Relaxed structures from a DFT study of interstitial Rh in Si (Fd-3m)

They can include metastable forms and reference structures, such as a clean host or a free molecule. Learned potentials proposed many of the starting structures, and made any amorphous part.

A periodic cell (RhSi256, charge +1, net moment 2 μB), relaxed in r2SCAN:
257
Lattice="-10.8885 10.8885 10.8885 10.8885 -10.8885 10.8885 10.8885 10.8885 -10.8885" pbc="T T T"
Si 9.519 6.81 -6.797
Si 6.81 9.519 -6.797
Si 10.89 5.444 -5.446
Si 8.156 8.157 -5.435
Si 5.444 10.89 -5.446
Si 9.527 4.083 -4.084
Si 6.798 6.798 -4.076
Si 12.246 6.79 -4.068
Si 4.083 9.527 -4.084
Si 9.519 9.519 -4.088
Si 6.789 12.246 -4.068
Si 10.889 2.722 -2.722
Si 8.168 5.443 -2.721
Si 13.615 5.435 -2.713
Si 5.443 8.169 -2.721
Si 10.89 8.168 -2.722
Si 2.722 10.889 -2.722
Si 8.168 10.89 -2.722
Si 5.434 13.615 -2.713
Si 9.527 1.361 -1.361
Si 14.972 1.361 -1.36
Si 6.808 4.083 -1.361
Si 12.248 4.078 -1.356
Si 4.082 6.809 -1.361
Si 9.527 6.806 -1.361
Si 1.361 9.527 -1.361
Si 6.806 9.527 -1.361
Si 4.078 12.249 -1.356
Si 1.361 14.972 -1.36
Si 5.444 0.002 0.002
Si 10.888 0 0
Si 16.333 -0.002 0.002
Si 8.166 2.721 0.001
Si 13.61 2.719 0.003
Si 2.764 2.764 -0.042
Si 0.001 5.444 0.002
Si 10.889 5.444 0
Si 5.453 5.454 -0.005
Si 2.721 8.167 0.001
Si 8.169 8.169 0
Si 0 10.888 0
Si 5.444 10.889 0
Si 2.719 13.611 0.003
Si -0.002 16.333 0.002
Si 1.418 1.419 1.303
Si 9.528 -1.36 1.362
Si 14.97 -1.36 1.362
Si 6.806 1.36 1.362
Si 12.248 1.36 1.362
Si 17.698 1.369 1.353
Si 4.098 4.099 1.364
Si 9.527 4.083 1.361
Si 14.972 4.082 1.361
Si 1.359 6.806 1.362
Si 6.81 6.81 1.362
Si 12.249 6.805 1.361
Si -1.36 9.528 1.362
Si 4.083 9.527 1.361
Si 9.528 9.528 1.362
Si 1.36 12.249 1.362
Si 6.805 12.249 1.361
Si -1.36 14.971 1.362
Si 4.082 14.972 1.361
Si 1.369 17.699 1.353
Si 5.444 -2.72 2.724
Si 10.888 -2.723 2.722
Si 16.333 -2.72 2.72
Rh 0 0 2.722
Si 2.728 0 2.722
Si 8.167 0 2.722
Si 13.609 0 2.722
Si 19.048 0 2.722
Si 0 2.729 2.722
Si 5.444 2.72 2.72
Si 10.888 2.722 2.722
Si 16.333 2.72 2.724
Si -2.721 5.444 2.724
Si 2.72 5.444 2.72
Si 8.166 5.444 2.722
Si 13.61 5.444 2.723
Si 0 8.167 2.722
Si 5.444 8.166 2.722
Si 10.888 8.166 2.722
Si -2.723 10.888 2.722
Si 2.722 10.888 2.722
Si 8.166 10.888 2.722
Si 0 13.609 2.722
Si 5.443 13.611 2.723
Si -2.721 16.333 2.72
Si 2.72 16.333 2.724
Si 0 19.048 2.722
Si 9.527 -4.083 4.083
Si 14.972 -4.082 4.084
Si 1.418 -1.419 4.141
Si 6.806 -1.36 4.082
Si 12.248 -1.36 4.082
Si -1.419 1.419 4.141
Si 4.078 1.369 4.091
Si 9.528 1.36 4.082
Si 14.97 1.36 4.082
Si 1.369 4.078 4.091
Si 6.805 4.082 4.084
Si 12.249 4.083 4.083
Si -1.36 6.806 4.082
Si 4.082 6.805 4.084
Si 9.527 6.805 4.083
Si -4.084 9.527 4.083
Si 1.36 9.528 4.082
Si 6.805 9.527 4.083
Si -1.36 12.249 4.082
Si 4.083 12.25 4.083
Si -4.082 14.972 4.084
Si 1.359 14.971 4.082
Si 10.889 -5.445 5.444
Si 8.166 -2.722 5.444
Si 13.61 -2.719 5.441
Si 5.444 -0.002 5.442
Si 10.888 0 5.445
Si 8.166 2.719 5.441
Si 13.61 2.721 5.444
Si -0.002 5.444 5.442
Si 5.445 5.445 5.442
Si 10.888 5.444 5.444
Si -2.722 8.167 5.444
Si 2.719 8.166 5.441
Si 8.167 8.167 5.444
Si -5.445 10.889 5.444
Si 0 10.888 5.445
Si 5.444 10.888 5.444
Si -2.719 13.611 5.441
Si 2.721 13.61 5.444
Si 2.764 -2.764 5.486
Si 0 0 5.451
Si 2.731 2.732 5.454
Si -2.764 2.764 5.486
Si 9.527 -6.807 6.806
Si 6.808 -4.083 6.805
Si 12.248 -4.079 6.801
Si 4.098 -1.358 6.821
Si 9.527 -1.361 6.805
Si 1.369 1.369 6.8
Si 6.804 1.361 6.804
Si 12.249 1.361 6.805
Si -1.358 4.099 6.821
Si 4.09 4.09 6.813
Si 9.528 4.078 6.801
Si 14.968 4.083 6.805
Si -4.083 6.808 6.805
Si 1.361 6.805 6.804
Si 6.805 6.805 6.802
Si 12.249 6.806 6.806
Si -6.807 9.527 6.806
Si -1.361 9.527 6.805
Si 4.078 9.528 6.801
Si 9.528 9.529 6.804
Si -4.079 12.249 6.801
Si 1.36 12.25 6.805
Si 6.806 12.25 6.806
Si 4.082 14.968 6.805
Si 10.89 -8.168 8.167
Si 8.168 -5.443 8.165
Si 13.615 -5.435 8.157
Si 5.453 -2.727 8.176
Si 10.889 -2.722 8.167
Si 2.72 -0.002 8.166
Si 8.166 -0.001 8.166
Si -0.002 2.72 8.166
Si 5.445 2.72 8.167
Si 10.888 2.722 8.167
Si 2.719 5.445 8.167
Si 8.161 5.435 8.157
Si 13.608 5.443 8.165
Si -2.727 5.454 8.176
Si -5.444 8.169 8.165
Si -0.001 8.166 8.166
Si 5.434 8.162 8.157
Si 10.886 8.168 8.167
Si -8.169 10.89 8.167
Si -2.723 10.889 8.167
Si 2.722 10.888 8.167
Si 8.168 10.887 8.167
Si -5.435 13.615 8.157
Si 5.443 13.608 8.165
Si 9.519 -9.519 9.532
Si 6.798 -6.798 9.52
Si 12.246 -6.79 9.512
Si 4.082 -4.083 9.531
Si 9.527 -4.084 9.528
Si 1.359 -1.36 9.528
Si 6.81 -1.36 9.532
Si -1.36 1.36 9.528
Si 4.082 1.361 9.527
Si 9.527 1.361 9.527
Si -4.083 4.083 9.531
Si 1.361 4.082 9.527
Si 6.805 4.08 9.528
Si -6.798 6.798 9.52
Si -1.361 6.81 9.532
Si 4.079 6.805 9.528
Si 9.53 6.79 9.512
Si -9.519 9.519 9.532
Si -4.084 9.527 9.528
Si 1.361 9.527 9.527
Si 6.789 9.531 9.512
Si -6.79 12.246 9.512
Si 8.124 8.124 10.847
Si 8.156 -8.157 10.879
Si 5.443 -5.443 10.891
Si 2.721 -2.722 10.889
Si 8.169 -2.722 10.892
Si 0 0 10.89
Si 5.443 -0.001 10.888
Si -2.722 2.721 10.889
Si 2.719 2.719 10.888
Si 8.167 2.722 10.889
Si -5.444 5.443 10.891
Si -0.001 5.444 10.888
Si 5.434 5.435 10.884
Si -8.157 8.157 10.879
Si -2.723 8.169 10.892
Si 2.721 8.167 10.889
Si 9.519 -6.81 12.241
Si 6.806 -4.084 12.249
Si 4.083 -1.361 12.249
Si 6.805 1.361 12.25
Si -1.361 4.083 12.249
Si -4.084 6.806 12.249
Si 1.361 6.805 12.25
Si -6.811 9.519 12.241
Si 9.469 9.47 12.192
Si 1.359 1.36 12.25
Si 4.078 4.078 12.25
Si 6.789 6.79 12.253
Si 5.444 -2.722 13.611
Si 2.722 0 13.611
Si 0 2.722 13.611
Si 5.444 2.722 13.61
Si -2.723 5.444 13.611
Si 2.722 5.444 13.61
Si 6.789 -6.79 14.968
Si 4.078 -4.079 14.971
Si 1.36 -1.36 14.971
Si -1.36 1.36 14.971
Si 4.083 1.361 14.972
Si -4.079 4.078 14.971
Si 1.361 4.083 14.972
Si -6.79 6.79 14.968
Si 5.434 -5.435 16.337
Si 2.719 -2.719 16.333
Si 0 0 16.331
Si -2.719 2.719 16.333
Si 2.721 2.721 16.332
Si -5.435 5.435 16.337
Si 5.443 5.443 16.33
Si 1.359 1.36 17.693
Si 4.082 4.083 17.69
Si 0 0 21.77

A periodic cell (RhSi256, net moment 1 μB), relaxed in r2SCAN:
257
Lattice="-10.8885 10.8885 10.8885 10.8885 -10.8885 10.8885 10.8885 10.8885 -10.8885" pbc="T T T"
Si 10.891 8.183 -8.158
Si 9.522 6.823 -6.803
Si 9.461 12.275 -6.78
Si 10.891 10.88 -5.461
Si 10.887 5.453 -5.448
Si 8.15 8.167 -5.445
Si 9.528 4.088 -4.087
Si 6.799 6.804 -4.082
Si 12.252 6.791 -4.069
Si 9.522 9.525 -4.1
Si 6.794 12.248 -4.075
Si 4.08 14.973 -4.082
Si 10.888 2.724 -2.725
Si 8.167 5.447 -2.724
Si 13.614 5.434 -2.712
Si 5.442 8.17 -2.722
Si 10.887 8.17 -2.73
Si 2.717 10.889 -2.717
Si 8.169 10.889 -2.728
Si 5.438 13.613 -2.716
Si 2.722 16.335 -2.72
Si 9.528 1.362 -1.364
Si 6.809 4.085 -1.363
Si 12.249 4.078 -1.356
Si 17.687 4.084 -1.362
Si 4.084 6.809 -1.361
Si 9.528 6.809 -1.365
Si 1.358 9.526 -1.357
Si 6.807 9.53 -1.364
Si 4.079 12.25 -1.357
Si 1.361 14.977 -1.356
Si 20.41 1.363 -1.343
Si 0.003 0.008 0.017
Si 5.451 -0.001 0
Si 10.888 0 -0.002
Si 8.169 2.723 -0.001
Si 13.608 2.719 0.003
Si 19.038 2.721 0.002
Si 2.769 2.765 -0.043
Si -0.001 5.436 0.004
Si 10.888 5.447 -0.002
Si 16.331 5.444 0.004
Si 5.455 5.455 -0.003
Si 2.72 8.164 0.002
Si 8.17 8.171 -0.002
Si -0.001 10.889 0.004
Si 5.444 10.888 -0.001
Si 2.721 13.613 0.003
Si 0.002 16.342 0.006
Si 1.444 1.421 1.301
Si 4.09 -1.359 1.363
Si 9.528 -1.361 1.362
Si 6.809 1.362 1.36
Si 12.248 1.36 1.362
Si 17.673 1.364 1.358
Si 4.103 4.097 1.364
Si 9.528 4.086 1.36
Si 14.965 4.086 1.363
Si 1.359 6.8 1.362
Si 6.812 6.812 1.361
Si 12.247 6.809 1.36
Si -1.36 9.526 1.365
Si 4.083 9.526 1.361
Si 9.528 9.531 1.36
Si 6.804 12.25 1.36
Si 1.361 12.251 1.363
Si -1.36 14.976 1.362
Si 4.081 14.976 1.363
Si 1.364 17.713 1.363
Si 5.451 -2.722 2.722
Si 10.888 -2.724 2.722
Rh 0.095 0.001 2.722
Si 2.741 0 2.722
Si 8.168 0 2.722
Si 13.608 0 2.722
Si 19.014 0 2.723
Si 0.003 2.706 2.714
Si 5.451 2.722 2.723
Si 10.888 2.724 2.723
Si 16.322 2.726 2.724
Si -2.719 5.438 2.723
Si 2.719 5.437 2.721
Si 8.17 5.448 2.723
Si 13.606 5.449 2.723
Si 0.001 8.164 2.723
Si 5.444 8.165 2.723
Si 10.888 8.17 2.723
Si -2.724 10.888 2.722
Si 2.723 10.888 2.722
Si 8.165 10.888 2.722
Si 0.001 13.613 2.721
Si 5.444 13.612 2.722
Si -2.719 16.339 2.722
Si 2.719 16.34 2.723
Si 9.528 -4.086 4.084
Si 1.443 -1.421 4.143
Si 6.809 -1.362 4.084
Si 12.248 -1.36 4.082
Si 17.673 -1.364 4.087
Si 4.09 1.359 4.081
Si 9.528 1.361 4.083
Si 14.965 1.363 4.085
Si 1.364 4.063 4.082
Si 6.81 4.084 4.082
Si 12.247 4.087 4.085
Si 17.682 4.091 4.082
Si -1.36 6.8 4.083
Si 4.081 6.801 4.081
Si 9.529 6.809 4.085
Si -4.084 9.526 4.084
Si 1.361 9.526 4.082
Si 6.804 9.527 4.085
Si 9.528 12.246 4.084
Si -1.36 12.25 4.08
Si 4.083 12.251 4.084
Si -4.081 14.975 4.081
Si 1.359 14.976 4.082
Si 10.888 -5.447 5.447
Si 8.169 -2.723 5.445
Si 13.608 -2.719 5.441
Si 5.451 0.001 5.445
Si 10.888 0 5.446
Si 16.322 0.002 5.448
Si 2.735 2.719 5.442
Si 8.168 2.721 5.444
Si 13.607 2.724 5.446
Si 0.002 5.435 5.439
Si 5.446 5.443 5.442
Si 10.888 5.448 5.448
Si -2.721 8.164 5.443
Si 2.721 8.164 5.441
Si 8.167 8.168 5.447
Si -5.445 10.888 5.446
Si 0 10.888 5.441
Si 5.444 10.889 5.445
Si -2.718 13.613 5.439
Si 2.72 13.613 5.442
Si 2.769 -2.765 5.487
Si -2.747 2.747 5.469
Si 9.528 -6.809 6.81
Si 6.809 -4.085 6.807
Si 12.249 -4.078 6.801
Si 4.103 -1.359 6.82
Si 9.528 -1.362 6.808
Si 14.965 -1.359 6.809
Si 1.364 1.359 6.786
Si 6.81 1.36 6.807
Si 12.247 1.363 6.809
Si -1.361 4.091 6.814
Si 4.087 4.083 6.805
Si 9.528 4.081 6.804
Si -4.084 6.807 6.806
Si 1.361 6.8 6.801
Si 6.804 6.805 6.803
Si 12.25 6.81 6.811
Si -6.807 9.529 6.81
Si -1.36 9.526 6.802
Si 4.079 9.527 6.802
Si 9.529 9.528 6.81
Si -4.076 12.25 6.799
Si 6.807 12.247 6.809
Si 1.358 12.251 6.802
Si 4.084 14.968 6.806
Si 10.887 -8.17 8.175
Si 8.167 -5.447 8.169
Si 13.614 -5.434 8.156
Si 5.455 -2.726 8.177
Si 10.888 -2.724 8.17
Si 2.719 -0.001 8.16
Si 8.17 0 8.17
Si 0.002 2.717 8.158
Si 5.446 2.72 8.166
Si 10.888 2.726 8.171
Si -2.725 5.45 8.172
Si 2.722 5.442 8.164
Si 8.164 5.439 8.161
Si -5.443 8.169 8.167
Si 0 8.163 8.162
Si 5.438 8.164 8.161
Si 10.89 8.172 8.176
Si -8.17 10.89 8.174
Si -2.719 10.888 8.163
Si 2.717 10.888 8.162
Si 8.169 10.888 8.173
Si -5.434 13.614 8.156
Si 5.442 13.607 8.167
Si 12.252 -6.791 9.513
Si 4.084 -4.084 9.531
Si 9.528 -4.088 9.532
Si 1.359 -1.36 9.523
Si 6.812 -1.362 9.534
Si -1.36 1.36 9.523
Si 4.081 1.359 9.523
Si 9.529 1.363 9.531
Si -4.084 4.084 9.53
Si 1.361 4.078 9.522
Si 6.804 4.081 9.527
Si -6.802 6.805 9.528
Si -1.361 6.807 9.529
Si 4.08 6.804 9.526
Si 9.527 6.797 9.52
Si -9.525 9.529 9.547
Si -4.079 9.529 9.526
Si 1.359 9.526 9.524
Si 6.794 9.529 9.52
Si -6.786 12.247 9.513
Si 4.077 12.248 9.525
Si 2.72 -2.72 10.886
Si 8.17 -2.725 10.894
Si 0.001 0.001 10.886
Si 5.444 0 10.887
Si -2.721 2.72 10.886
Si 2.721 2.719 10.886
Si 8.167 2.725 10.891
Si -5.443 5.445 10.891
Si 0 5.44 10.885
Si 5.438 5.438 10.886
Si 8.142 8.142 10.864
Si -8.154 8.169 10.891
Si -2.72 8.167 10.89
Si 2.718 8.164 10.887
Si 5.434 10.887 10.885
Si 9.522 -6.823 12.248
Si 4.083 -1.361 12.249
Si 1.361 1.359 12.249
Si 6.804 1.362 12.249
Si -1.36 4.079 12.248
Si 4.079 4.079 12.249
Si 1.359 6.802 12.248
Si 4.077 9.526 12.248
Si 9.462 9.502 12.225
Si 6.807 -4.086 12.252
Si -4.079 6.804 12.251
Si 6.794 6.798 12.251
Si 5.444 -2.723 13.61
Si 2.723 0 13.611
Si -0.001 2.718 13.611
Si 5.444 2.723 13.611
Si -2.719 5.441 13.61
Si 2.717 5.44 13.61
Si 5.434 8.163 13.609
Si 4.079 -4.079 14.972
Si 1.361 -1.359 14.973
Si 4.083 1.361 14.973
Si -4.076 4.076 14.972
Si 1.358 4.079 14.973
Si -6.786 6.791 14.969
Si 4.076 6.802 14.97
Si 5.438 -5.438 16.335
Si 2.721 -2.719 16.335
Si 0.001 -0.001 16.335
Si -2.718 2.717 16.336
Si 2.72 2.72 16.335
Si -5.434 5.433 16.336
Si 5.442 5.444 16.329
Si 1.359 1.36 17.699
Si 4.084 4.084 17.69

A periodic cell (RhSi256, charge -1), relaxed in r2SCAN:
257
Lattice="-10.8885 10.8885 10.8885 10.8885 -10.8885 10.8885 10.8885 10.8885 -10.8885" pbc="T T T"
Si 9.526 9.527 -9.527
Si 10.889 8.173 -8.159
Si 8.166 10.888 -8.166
Si 9.526 6.805 -6.806
Si 6.804 9.527 -6.806
Si 6.803 14.969 -6.8
Si 8.166 8.166 -5.444
Si 8.165 13.608 -5.442
Si 4.084 4.081 -4.083
Si 9.527 4.082 -4.084
Si 14.969 4.082 -4.083
Si 6.807 6.804 -4.083
Si 12.248 6.804 -4.085
Si 4.086 9.524 -4.082
Si 9.527 9.528 -4.083
Si 6.803 12.249 -4.083
Si 4.08 14.973 -4.081
Si 5.445 2.721 -2.722
Si 10.886 2.72 -2.721
Si 16.333 2.722 -2.723
Si 2.723 5.441 -2.724
Si 8.167 5.443 -2.722
Si 13.602 5.438 -2.721
Si 5.446 8.165 -2.724
Si 10.889 8.167 -2.723
Si 2.727 10.884 -2.723
Si 8.165 10.89 -2.724
Si 5.442 13.611 -2.722
Si 2.731 16.348 -2.718
Si 4.081 1.361 -1.362
Si 9.527 1.361 -1.359
Si 14.973 1.361 -1.363
Si 6.806 4.082 -1.361
Si 12.244 4.08 -1.359
Si 4.082 6.806 -1.363
Si 9.527 6.807 -1.362
Si 14.961 6.795 -1.359
Si 6.803 9.533 -1.364
Si 4.08 12.252 -1.359
Si 1.391 15.014 -1.319
Si 5.443 0.004 0.002
Si 10.889 -0.002 0.001
Si 16.329 0 0.003
Si 2.714 2.723 -0.006
Si 8.165 2.722 0.002
Si 13.612 2.72 -0.003
Si 5.442 5.446 -0.003
Si 10.884 5.445 0.002
Si 16.331 5.441 0.002
Si 2.72 8.168 -0.003
Si 8.165 8.174 -0.006
Si 13.607 8.164 0.002
Si 5.442 10.892 0.001
Si 2.731 13.615 0.015
Si -0.005 16.35 0.017
Si 4.083 -1.359 1.364
Si 14.966 -1.36 1.366
Si 1.359 1.359 1.36
Si 6.803 1.363 1.364
Si 12.252 1.362 1.358
Si 17.695 1.361 1.36
Si -1.362 4.082 1.363
Si 4.073 4.085 1.351
Si 9.525 4.085 1.364
Si 14.971 4.081 1.362
Si 1.358 6.808 1.361
Si 6.803 6.815 1.351
Si 12.247 6.805 1.364
Si -1.357 9.53 1.356
Si 4.08 9.53 1.361
Si 9.529 9.529 1.36
Si 1.358 12.245 1.356
Si 6.806 12.25 1.363
Si 4.093 14.973 1.371
Si 1.362 17.704 1.371
Si 5.447 -2.72 2.724
Si 10.888 -2.715 2.73
Si 2.722 0.004 2.724
Si 8.167 -0.004 2.717
Si 13.603 0 2.73
Si 0 2.721 2.723
Si 5.428 2.726 2.713
Si 10.892 2.721 2.717
Si 16.335 2.72 2.721
Si -2.724 5.438 2.73
Si 2.718 5.446 2.72
Si 13.608 5.441 2.724
Si 8.162 5.459 2.713
Si -0.004 8.168 2.722
Si 5.442 8.17 2.72
Si 10.884 8.166 2.724
Si 2.72 10.892 2.722
Si 8.167 10.888 2.723
Si -0.001 13.61 2.717
Si 5.45 13.612 2.73
Si -2.722 16.332 2.721
Si 2.724 16.335 2.726
Si 4.083 -4.081 4.086
Si 14.966 -4.078 4.085
Si 1.362 -1.356 4.088
Si 6.808 -1.361 4.084
Si 12.229 -1.341 4.103
Si -1.361 1.361 4.084
Si 4.088 1.356 4.086
Si 9.508 1.38 4.063
Si 14.974 1.362 4.08
Si 1.363 4.081 4.084
Si 6.762 4.125 4.053
Si 12.249 4.08 4.084
Si -1.36 6.804 4.085
Si 4.073 6.815 4.082
Si 9.532 6.8 4.086
Si 14.969 6.805 4.086
Si -4.082 9.528 4.081
Si 1.356 9.532 4.082
Si 6.807 9.525 4.084
Si 12.244 9.526 4.088
Si 4.084 12.248 4.085
Si -1.364 12.252 4.08
Si 1.359 14.97 4.081
Si 8.113 2.775 5.345
Si 5.443 -5.443 5.448
Si 10.889 -5.444 5.443
Si 16.329 -5.441 5.444
Si 2.722 -2.72 5.448
Si 8.167 -2.728 5.44
Si 13.603 -2.715 5.444
Si 0.001 0.004 5.448
Si 5.46 0.005 5.449
Si 16.332 -0.002 5.443
Si 2.727 2.722 5.445
Si 13.615 2.721 5.44
Si -5.446 5.445 5.448
Si 0.001 5.443 5.445
Si 10.883 5.428 5.449
Si 5.427 5.461 5.449
Si -2.722 8.167 5.444
Si 2.714 8.173 5.443
Si 8.166 8.161 5.445
Si 13.608 8.166 5.448
Si -5.443 10.889 5.443
Si -0.004 10.892 5.443
Si 5.445 10.887 5.445
Si 10.884 10.887 5.448
Si -2.725 13.613 5.442
Si 2.721 13.61 5.444
Si -0.001 16.331 5.443
Si 10.862 0.026 5.471
Si 9.527 -6.803 6.805
Si 6.803 -4.08 6.808
Si 12.252 -4.086 6.806
Si 4.088 -1.359 6.801
Si 9.508 -1.381 6.824
Si 1.364 1.364 6.808
Si 6.813 1.358 6.802
Si 12.269 1.38 6.824
Si -1.361 4.082 6.805
Si 4.086 4.08 6.811
Si 9.53 4.074 6.802
Si -4.083 6.807 6.806
Si 1.361 6.805 6.806
Si 6.808 6.802 6.811
Si 12.246 6.8 6.801
Si -6.804 9.529 6.804
Si -1.361 9.528 6.805
Si 4.083 9.527 6.806
Si 9.524 9.524 6.808
Si -4.082 12.249 6.805
Si 1.36 12.249 6.805
Si 6.806 12.249 6.805
Rh 9.308 1.58 7.024
Si 10.886 -8.166 8.165
Si 8.165 -5.442 8.167
Si 5.428 -2.732 8.171
Si 10.892 -2.728 8.165
Si 8.113 -0.099 8.219
Si 2.727 0 8.166
Si 0.001 2.724 8.169
Si 5.458 2.712 8.156
Si 10.987 2.775 8.219
Si -2.722 5.443 8.165
Si 2.723 5.444 8.166
Si 8.176 5.43 8.156
Si -5.438 8.174 8.168
Si 0 8.166 8.166
Si 5.444 8.165 8.166
Si 10.888 8.161 8.166
Si -8.168 10.888 8.166
Si -2.721 10.89 8.167
Si 2.722 10.888 8.166
Si 8.164 10.886 8.169
Si 9.527 -9.528 9.526
Si 6.806 -6.805 9.527
Si 12.244 -6.803 9.525
Si 9.525 -4.08 9.529
Si 1.363 -1.36 9.526
Si 12.249 -1.361 9.524
Si -1.361 1.361 9.526
Si 4.086 1.367 9.525
Si 9.53 1.358 9.519
Si -4.084 4.082 9.527
Si 1.361 4.086 9.531
Si 6.812 4.076 9.521
Si -6.796 6.815 9.529
Si -1.362 6.804 9.525
Si 4.085 6.803 9.529
Si 9.521 6.802 9.525
Si -4.081 9.533 9.529
Si 1.361 9.527 9.528
Si 6.802 9.527 9.531
Si 12.248 9.525 9.526
Si 6.762 -1.392 9.57
Si 8.167 -8.167 10.887
Si 10.884 -5.443 10.889
Si 8.162 -2.732 10.904
Si 0.001 0.001 10.887
Si 5.427 0.005 10.906
Si 10.883 0.005 10.872
Si -2.722 2.721 10.887
Si 2.723 2.722 10.888
Si 8.176 2.712 10.875
Si -5.441 5.446 10.89
Si 0 5.447 10.892
Si 5.451 5.437 10.882
Si -8.165 8.17 10.891
Si -2.721 8.165 10.886
Si 2.723 8.165 10.889
Si 8.166 8.165 10.888
Si 10.887 10.887 10.887
Si 1.361 1.362 12.25
Si 6.808 1.367 12.246
Si -1.362 4.081 12.248
Si 4.085 4.084 12.248
Si 9.521 4.08 12.246
Si 6.804 6.803 12.248
Si -1.362 9.524 12.247
Si 6.803 -4.093 12.259
Si 4.073 -1.362 12.26
Si -4.082 6.806 12.25
Si 1.359 6.81 12.255
Si 5.442 -2.724 13.614
Si 2.714 -0.001 13.618
Si 8.166 0 13.605
Si 0 2.721 13.611
Si 5.444 2.722 13.61
Si -2.721 5.441 13.609
Si 2.723 5.445 13.609
Si 5.443 8.165 13.609
Si -1.361 1.361 14.973
Si 4.083 1.362 14.971
Si -4.081 4.085 14.977
Si 1.361 4.083 14.971
Si 6.802 4.086 14.971
Si -1.362 6.802 14.968
Si -2.721 2.723 16.335
Si 2.722 2.721 16.333
Si 1.36 1.361 17.694
